Relaxed structures: amorphous In73Mg17Sn10 oxide

A learned potential made each cell by melting and quenching, and DFT then relaxed it at 0 K.

A cell of the glass, with its volume free (In30Mg7O60Sn4), relaxed in r2SCAN+rVV10:
101
Lattice="10.9449 0 0 0 10.9449 0 0 0 10.9449" pbc="T T T"
In 4.965 0.615 0.112
O 1.624 3.161 0.115
O 1.793 6.325 0.242
O 7.354 4.584 0.308
O 10.381 5.171 0.269
O 5.851 6.921 0.252
In 10.207 9.147 0.31
Mg 1.416 1.109 0.489
O 6.932 1.276 0.634
O 9.502 2.504 1.037
O 0.995 10.139 1.141
O 4.247 5.102 1.311
O 3.454 8.074 1.251
O 8.643 9.957 1.385
In 3.262 3.328 1.504
Sn 8.921 4.455 1.502
O 4.25 10.473 1.817
In 0.675 6.079 1.958
O 10.448 7.868 2.002
In 6.113 5.592 2.056
In 8.303 0.979 2.162
O 1.88 1.728 2.315
O 8.107 6.29 2.403
O 4.636 2.213 2.571
Sn 4.795 8.699 2.647
In 8.554 8.328 2.912
In 0.93 9.213 2.995
O 7.321 3.983 3.13
O 1.851 4.555 3.067
O 10.145 4.667 3.065
O 6.695 9.18 3.091
In 0.458 2.935 3.316
In 3.439 0.658 3.363
O 1.744 7.357 3.366
O 5.11 6.862 3.47
O 9.869 1.547 3.761
O 7.214 0.999 3.971
In 5.88 2.68 4.168
O 10.252 9.573 4.314
O 1.881 10.511 4.343
O 4.436 9.672 4.409
In 8.526 5.325 4.497
Mg 6.378 10.286 4.71
O 4.584 4.195 4.779
In 1.719 5.902 4.765
O 8.545 7.486 4.927
O 4.163 1.452 5.182
In 0.14 0.523 5.264
Mg 8.506 1.924 5.292
O 1.097 2.527 5.309
In 4.907 6.119 5.45
O 10.69 5.865 5.506
In 10.521 8.004 5.672
In 3.016 3.163 5.769
O 8.922 3.788 5.931
In 2.968 9.415 5.914
O 6.859 5.681 6.019
O 1.603 7.848 6.185
O 6.69 2.335 6.298
O 2.778 5.211 6.365
O 9.436 0.694 6.661
O 4.263 7.666 6.717
O 6.507 10.32 6.684
In 7.714 7.449 6.901
In 5.048 1.01 7.023
O 1.116 10.685 7.005
In 10.326 4.655 7.215
Mg 7.311 4.028 7.253
O 9.584 8.431 7.462
O 3.723 10.381 7.613
O 3.382 2.422 7.731
In 2.562 6.766 7.823
In 7.71 0.741 7.898
O 8.715 5.822 8.161
In 10.426 10.245 8.243
In 2.224 0.836 8.441
Mg 4.956 8.92 8.35
O 0.629 6.079 8.462
O 6.625 7.85 8.564
O 0.254 3.479 8.675
O 8.304 2.699 8.79
O 6.05 4.452 8.788
O 5.913 1.278 8.905
Mg 4.243 3.633 9.025
Mg 10.072 7.22 9.007
O 3.163 5.207 9.336
O 3.429 7.922 9.395
O 8.714 10.589 9.426
O 0.478 8.801 9.611
O 0.379 0.789 9.659
In 7.162 6.1 9.707
In 9.96 2.306 9.906
Sn 1.151 4.785 9.997
In 6.663 2.854 10.216
O 5.423 9.733 10.173
O 2.91 0.293 10.349
In 7.332 9.234 10.347
O 8.749 7.714 10.423
O 4.521 2.696 10.725
In 2.425 9.242 10.713
Sn 3.846 6.525 10.91

A cell of the glass, with its volume free (In30Mg7O60Sn4), relaxed in r2SCAN+rVV10:
101
Lattice="10.9879 0 0 0 10.9879 0 0 0 10.9879" pbc="T T T"
O 1.222 4.903 0.02
Mg 7.629 10.143 0
O 9.575 5.416 0.066
In 5.019 8.177 0.081
In 1.963 9.084 0.12
In 10.184 0.896 0.217
In 8.034 6.885 0.219
O 8.931 2.73 0.284
In 2.459 3.215 0.366
Mg 4.545 0.468 0.476
O 6.496 0.713 0.825
O 4.611 3.334 0.802
O 7.077 5.199 1.142
Sn 0.123 6.336 1.053
O 6.925 8.514 1.133
O 9.044 10.768 1.444
O 3 1.362 1.5
O 4.709 6.419 1.479
O 4.492 9.591 1.629
O 0.975 10.103 1.7
O 1.669 7.401 1.784
O 9.562 7.527 1.795
In 8.789 4.076 1.859
O 2.506 4.151 2.518
Mg 7.292 1.016 2.555
O 0.329 2.112 2.63
In 10.091 9.433 2.602
O 10.587 5.154 2.689
In 3.026 6.189 2.685
Sn 1.628 0.628 2.807
In 4.161 2.702 2.785
Sn 6.05 9.113 2.849
In 6.035 5.607 3.005
O 8.377 2.478 3.243
O 7.546 10.277 3.523
Mg 0.838 3.861 3.647
O 7.936 5.012 3.596
O 5.664 1.469 3.723
O 6.808 7.444 3.801
In 9.106 6.675 3.885
O 0.125 10.815 4.118
In 9.874 1.457 4.186
O 5.064 4.049 4.196
O 2.865 1.235 4.25
O 4.167 6.57 4.414
O 10.036 8.393 4.405
O 5.157 9.452 4.668
Mg 8.684 3.9 5.004
O 10.51 3.169 5.143
O 1.888 4.409 5.313
O 2.14 9.19 5.371
In 3.634 10.726 5.439
Sn 5.721 2.458 5.47
In 7.141 10.435 5.575
O 9.283 5.655 5.722
In 5.69 7.589 5.685
O 8.574 0.912 5.797
In 0.095 9.499 5.81
In 3.774 5.059 5.859
O 7.276 3.353 6.211
O 5.494 0.576 6.422
O 7.387 8.62 6.511
O 4.286 3.165 6.697
In 0.889 3.355 6.742
O 5.738 5.843 6.931
In 2.653 8.384 7.231
In 10.312 6.269 7.294
O 2.942 6.332 7.431
O 9.893 10.095 7.398
O 0.493 1.525 7.53
O 0.519 7.966 7.452
O 4.768 8.478 7.477
O 2.903 10.626 7.506
In 9.387 1.177 7.723
In 7.473 4.701 7.794
O 9.121 3.26 8.278
O 0.513 4.856 8.273
O 8.547 6.403 8.402
Mg 4.681 6.586 8.496
In 7.245 8.166 8.503
In 4.762 10.548 8.501
In 4.542 3.191 8.777
In 1.796 0.814 9.063
In 10.42 8.949 9.078
O 2.636 2.695 9.249
O 5.307 1.349 9.422
In 2.063 5.984 9.398
O 6.462 3.877 9.451
O 8.591 0.575 9.625
O 3.976 5.082 9.612
O 6.118 9.569 9.699
In 10.362 3.822 9.883
O 6.19 6.804 9.865
O 3.258 7.8 9.888
O 8.649 8.607 10.048
O 0.482 10.431 10.035
O 3.251 10.591 10.225
In 7.151 2.045 10.273
O 0.548 7.517 10.305
O 0.594 2.209 10.573
Mg 5.448 4.989 10.982

A cell of the glass, with its volume free (In30Mg7O60Sn4), relaxed in r2SCAN+rVV10:
101
Lattice="10.9456 0 0 0 10.9456 0 0 0 10.9456" pbc="T T T"
O 9.414 7.855 0.073
Mg 6.853 0.984 0.283
In 4.914 4.355 0.281
In 3.064 7.125 0.394
In 8.107 4.356 0.632
O 1.771 0.194 0.878
In 10.756 1.157 0.877
In 7.503 8.031 0.931
In 0.417 4.358 1.1
O 9.525 3.007 1.517
O 3.799 2.901 1.571
In 10.832 7.921 1.647
O 4.998 9.461 1.64
O 4.167 5.829 1.7
O 6.358 3.801 1.784
O 7.751 6.16 1.845
In 3.066 10.059 2.134
O 6.963 0.967 2.287
O 10.69 5.938 2.307
O 2.102 8.102 2.393
O 8.067 9.19 2.626
Mg 5.994 5.946 2.68
O 10.642 0.98 2.933
O 1.325 3.744 2.851
In 5.295 2.213 2.966
In 8.656 1.781 3.142
In 3.272 4.575 3.156
In 6.191 9.916 3.311
O 4.51 0.296 3.468
O 10.589 8.58 3.584
O 6.128 7.69 3.874
O 1.985 10.711 3.87
In 1.554 1.97 3.962
In 10.197 4.995 4.087
In 8.307 7.734 4.06
O 5.335 4.989 4.27
O 3.442 2.847 4.365
O 8.859 3.368 4.425
Sn 1.692 7.911 4.372
O 2.74 6.086 4.573
In 10.733 10.483 4.559
O 6.219 2.406 4.904
O 8.387 5.854 4.889
O 8.883 0.608 4.997
Mg 7.112 4.218 5.006
O 3.488 8.539 5.113
O 0.327 6.595 5.295
In 4.739 6.763 5.32
In 3.708 10.59 5.31
O 0.395 3.804 5.383
O 6.009 10.246 5.564
O 0.676 1.144 5.682
O 0.862 9.135 5.885
In 9.954 2.351 6.079
O 8.722 8.302 6.087
In 4.547 2.996 6.178
In 7.138 0.966 6.268
In 1.672 5.139 6.267
O 3.406 1.142 6.657
Sn 10.582 7.844 6.791
O 6.811 4.602 6.948
O 3.718 4.78 6.926
In 7.921 6.331 7.019
O 5.821 7.167 7.017
O 8.335 2.359 7.33
In 6.621 9.099 7.294
Mg 1.605 1.46 7.476
O 5.675 1.924 7.664
O 9.912 6.153 7.732
O 8.054 10.57 7.925
O 1.583 3.577 7.974
O 1.631 6.357 8.033
O 10.669 1.711 8.112
Mg 4.343 0.69 8.461
O 5.087 9.815 8.498
In 6.909 3.321 8.588
O 10.799 8.731 8.585
O 7.65 7.719 8.687
Mg 8.974 1.098 8.843
Sn 2.875 4.892 8.872
O 2.381 0.575 9.087
In 10.85 3.416 9.17
Mg 5.954 6.65 9.172
In 8.875 9.283 9.489
In 0.003 6.65 9.591
O 3.89 3.305 9.689
O 4.171 6.05 9.797
In 1.35 9.898 9.932
O 6.68 4.869 10.015
O 7.927 2.245 10.146
O 9.93 4.844 10.341
O 10.194 10.865 10.268
Sn 5.201 9.613 10.514
O 4.931 0.75 10.577
O 1.703 5.38 10.644
O 3.251 9.099 10.657
O 5.785 7.687 10.809
O 7.269 10.023 10.784
In 2.974 1.754 10.865
O 0.94 2.645 10.865
O 1.055 7.964 10.875

A cell of the glass, with its volume free (In30Mg7O60Sn4), relaxed in r2SCAN+rVV10:
101
Lattice="10.9394 0 0 0 10.9394 0 0 0 10.9394" pbc="T T T"
In 0.108 1.191 0.118
Sn 6.873 2.115 0.148
In 2.566 4.259 0.423
O 9.824 7.818 0.387
In 3.85 1.301 0.512
Mg 7.795 10.469 0.652
O 6.575 8.846 0.839
O 8.8 1.696 0.938
O 0.718 4.596 1.097
O 9.035 5.188 1.113
O 6.168 6.237 1.075
In 8.029 7.037 1.196
In 4.707 7.732 1.234
In 1.001 8.528 1.155
O 5.775 0.899 1.51
O 3.559 5.875 1.607
O 6.82 3.428 1.666
O 3.739 3.152 1.772
O 0.37 1.85 2.074
In 5.27 4.691 2.087
In 8.837 3.365 2.218
O 2.916 8.519 2.155
O 3.12 0.702 2.478
O 8.275 10.359 2.503
O 0.454 9.818 2.683
Mg 0.166 5.186 2.837
O 0.59 7.064 2.817
In 10.026 0.42 2.961
Mg 2.492 6.663 3.016
In 2.104 2.472 3.233
O 8.48 7.471 3.301
In 5.016 1.132 3.431
In 7.049 9.03 3.368
O 5.328 7.94 3.512
In 2.427 10.077 3.685
O 9.537 4.631 3.808
O 1.701 4.434 3.851
O 9.132 2.003 3.951
O 6.067 5.181 4.063
In 10.498 8.345 4.119
O 6.527 1.756 4.646
O 3.927 2.684 4.675
O 1.527 1.049 4.811
In 8.181 5.919 4.782
O 3.067 6.701 4.825
O 9.742 10.245 4.846
O 4.207 10.655 4.937
Sn 5.07 6.757 5.148
O 1.327 9.133 5.271
In 8.086 0.642 5.408
O 7.178 9.592 5.4
In 9.831 3.255 5.46
In 5.831 3.551 5.451
In 2.501 4.744 5.801
O 9.773 7.13 5.759
In 3.214 1.342 6.233
O 8.096 4.262 6.192
O 6.907 6.949 6.151
In 0.267 10.86 6.247
Mg 2.479 7.997 6.329
O 4.593 5.16 6.401
O 0.439 4.145 6.459
In 5.499 9.909 6.619
O 9.653 1.518 6.669
O 4.481 8.018 6.723
In 8.409 8.471 6.967
O 2.865 3.215 7.349
O 1.896 6.334 7.302
O 7.27 0.424 7.366
O 5.833 2.868 7.373
In 10.723 5.998 7.369
O 1.608 0.785 7.607
O 9.818 9.958 7.69
O 4.342 0.276 7.761
Mg 7.457 3.925 8.025
In 5.83 7.011 8.224
O 2.043 8.746 8.181
O 6.688 8.869 8.311
In 1.051 2.955 8.404
Mg 5.898 1.313 8.524
In 4.529 4.008 8.52
O 9.5 7.294 8.494
Sn 8.849 0.804 8.611
O 6.275 5.198 8.884
O 10.89 4.713 9.015
Sn 2.654 7.051 9.112
In 2.554 10.551 9.054
O 10.502 1.801 9.208
O 7.822 2.507 9.276
In 10.362 8.94 9.534
O 3.125 5.131 9.564
O 4.439 7.737 9.816
Mg 5.674 9.564 10.017
O 6.728 0.303 10.068
O 5.072 2.54 10.089
O 9.265 10.575 10.261
O 2.069 2.241 10.407
O 1.227 7.189 10.458
O 3.946 10.403 10.52
O 0.965 10.132 10.569
In 10.519 5.751 10.73

A cell of the glass, with its volume free (In30Mg7O60Sn4), relaxed in r2SCAN+rVV10:
101
Lattice="10.8725 0 0 0 10.8725 0 0 0 10.8725" pbc="T T T"
O 10.79 9.514 0.011
In 5.956 6.632 0.212
O 6.833 8.518 0.192
O 5.272 0.155 0.408
In 2.893 5.431 0.625
In 8.859 8.834 0.651
O 2.533 9.62 0.705
In 1.044 0.231 0.783
In 4.058 2.165 0.812
O 7.891 2.944 0.792
O 4.875 4.914 0.775
O 4.25 7.721 0.797
In 9.901 2.748 1.152
O 10.035 7.069 1.271
In 1.053 8.108 1.278
In 6.974 1.111 1.413
O 2.651 3.543 1.663
O 7.37 5.878 1.68
In 4.344 9.547 1.967
O 1.778 6.335 2.104
O 0.548 1.638 2.296
O 5.518 2.475 2.354
In 5.971 4.557 2.502
Mg 9.156 5.884 2.486
O 0.748 9.686 2.721
O 3.34 0.574 2.774
O 9.994 4.047 2.836
O 8.643 9.26 2.76
O 5.988 10.6 2.892
O 8.286 1.281 3.161
In 1.246 3.568 3.165
O 3.935 8.447 3.709
In 1.58 0.444 3.848
In 2.817 6.637 3.835
O 4.735 5.732 3.911
In 4.839 1.33 4.054
In 10.315 8.785 4.059
Sn 7.571 10.402 4.098
O 9.589 6.797 4.174
In 8.822 2.99 4.311
O 7.133 4.284 4.285
O 1.623 4.976 4.698
Mg 5.281 7.553 4.844
O 3.853 2.93 4.909
O 1.312 7.739 4.881
O 0.923 2.156 4.972
O 6.741 8.88 5.309
O 9.166 10.075 5.344
O 6.313 0.712 5.416
In 8.011 6.069 5.361
O 0.928 10.222 5.538
In 5.236 4.4 5.572
O 9.475 4.583 5.753
In 0.106 6.169 5.894
O 8.899 1.97 6.103
In 2.179 3.441 6.167
O 6.167 6.25 6.156
O 3.46 10.696 6.334
In 10.489 0.673 6.45
Sn 2.237 8.907 6.419
O 4.089 8.036 6.485
In 5.376 9.892 6.673
O 9.035 7.139 6.859
O 3.639 4.976 7.01
Mg 7.134 1.719 7.066
In 8.3 9.113 7.099
O 5.997 3.296 7.179
O 1.025 7.5 7.42
O 0.77 4.655 7.458
In 9.617 3.592 7.586
Mg 5.276 6.875 7.782
O 2.824 2.428 7.936
O 6.922 10.805 7.928
O 0.177 2.057 8.003
O 9.826 10.254 8.044
In 2.2 5.984 8.319
O 6.694 8.265 8.272
In 3.09 0.472 8.401
O 1.905 9.624 8.458
In 4.475 3.746 8.563
Mg 8.014 6.664 8.573
O 8.257 2.324 8.661
Mg 0.059 8.825 8.946
O 4.553 9.917 8.881
O 8.974 4.964 9.073
O 3.916 6.809 9.126
O 6.369 5.6 9.232
Mg 9.268 0.786 9.356
Sn 1.244 2.826 9.562
O 9.33 7.736 9.571
O 2.664 4.325 9.697
In 7.246 3.721 9.821
Sn 6.381 10 9.77
In 3.237 8.544 9.931
O 5.364 2.642 10.045
O 1.43 6.945 10.239
In 10.327 6.021 10.311
O 2.486 1.38 10.38
O 10.669 1.522 10.517
O 8.04 10.844 10.71
O 0.206 4.114 10.81

A cell of the glass, with its volume free (In30Mg7O60Sn4), relaxed in r2SCAN+rVV10:
101
Lattice="10.9716 0 0 0 10.9716 0 0 0 10.9716" pbc="T T T"
O 2.033 9.855 0.016
O 6.087 4.986 0.382
Mg 0.129 9.568 0.422
O 9.19 5.537 0.645
In 5.543 0.645 0.698
In 8.748 1.016 0.755
In 2.966 2.88 0.816
Mg 1.594 6.53 0.838
In 10.577 3.783 0.913
Sn 3.598 8.864 0.866
O 6.999 2.566 0.999
In 6.982 6.793 1.067
O 0.241 7.884 1.554
O 5.306 7.943 1.702
O 10.024 10.554 1.836
O 4.593 2.05 2.066
O 0.75 5.151 2.127
O 4.149 10.35 2.102
O 9.812 2.365 2.169
Sn 5.803 3.769 2.167
O 3.798 4.574 2.156
O 7.05 10.81 2.163
O 2.706 7.561 2.259
In 10.051 6.482 2.632
O 8.23 7.521 2.551
O 1.901 2.341 2.684
O 6.309 5.661 2.941
In 4.293 6.475 3.136
In 8.735 9.576 3.082
In 0.026 1.112 3.276
In 1.296 8.672 3.345
Mg 5.524 9.465 3.288
In 3.3 0.825 3.442
O 1.528 10.679 3.412
In 2.036 4.263 3.623
In 6.961 1.082 3.833
O 6.594 3.068 3.875
O 10.302 8.517 4.105
O 8.988 0.578 4.179
O 5.14 0.189 4.403
O 7.192 9.174 4.411
In 7.007 7.031 4.523
O 4.889 7.942 4.528
O 3.344 5.481 4.735
O 9.992 5.963 4.738
O 1.088 3.73 5.308
O 1.917 8.563 5.353
O 2.85 0.997 5.633
O 0.209 1.146 5.565
Mg 6.916 3.756 5.666
O 6.335 5.597 5.877
Sn 10.192 7.668 5.922
Sn 9.25 1.359 6.015
O 8.806 3.295 5.982
O 7.249 0.674 6.213
In 4.834 1.039 6.267
In 10.488 4.559 6.338
O 8.218 7.597 6.346
In 3.745 8.023 6.324
Mg 7.19 9.42 6.346
In 1.443 10.437 6.33
O 5.297 3.016 6.481
In 4.084 4.824 6.563
Mg 1.625 2.371 6.651
O 10.539 9.473 6.78
O 5.676 8.294 7.287
O 10.886 6.494 7.408
O 3.079 6.476 7.576
O 2.954 3.418 7.71
In 6.892 6.459 7.745
O 2.629 9.248 7.89
O 9.352 1.012 7.967
O 0.278 3.472 7.965
O 5.089 0.236 8.146
O 1.493 0.797 8.149
O 7.805 9.714 8.194
O 5.353 5.128 8.353
In 7.242 0.901 8.458
In 9.797 9.902 8.661
O 8.357 5.371 8.802
In 1.679 7.512 8.758
In 4.631 2.995 8.869
O 6.652 2.758 8.977
Mg 1.761 4.207 9.142
In 6.054 9.227 9.181
In 10.906 1.846 9.251
In 3.028 10.858 9.324
In 9.949 6.319 9.62
O 10.712 8.292 9.668
O 0.945 5.821 10.017
O 6.468 7.316 9.972
In 4.621 5.993 10.057
O 10.295 0.088 10.297
In 7.657 3.955 10.301
O 3.477 4.269 10.258
O 7.21 0.144 10.44
O 3.944 1.551 10.377
O 9.352 2.758 10.439
O 4.67 9.882 10.471
O 3.106 7.309 10.557
O 1.142 2.943 10.705
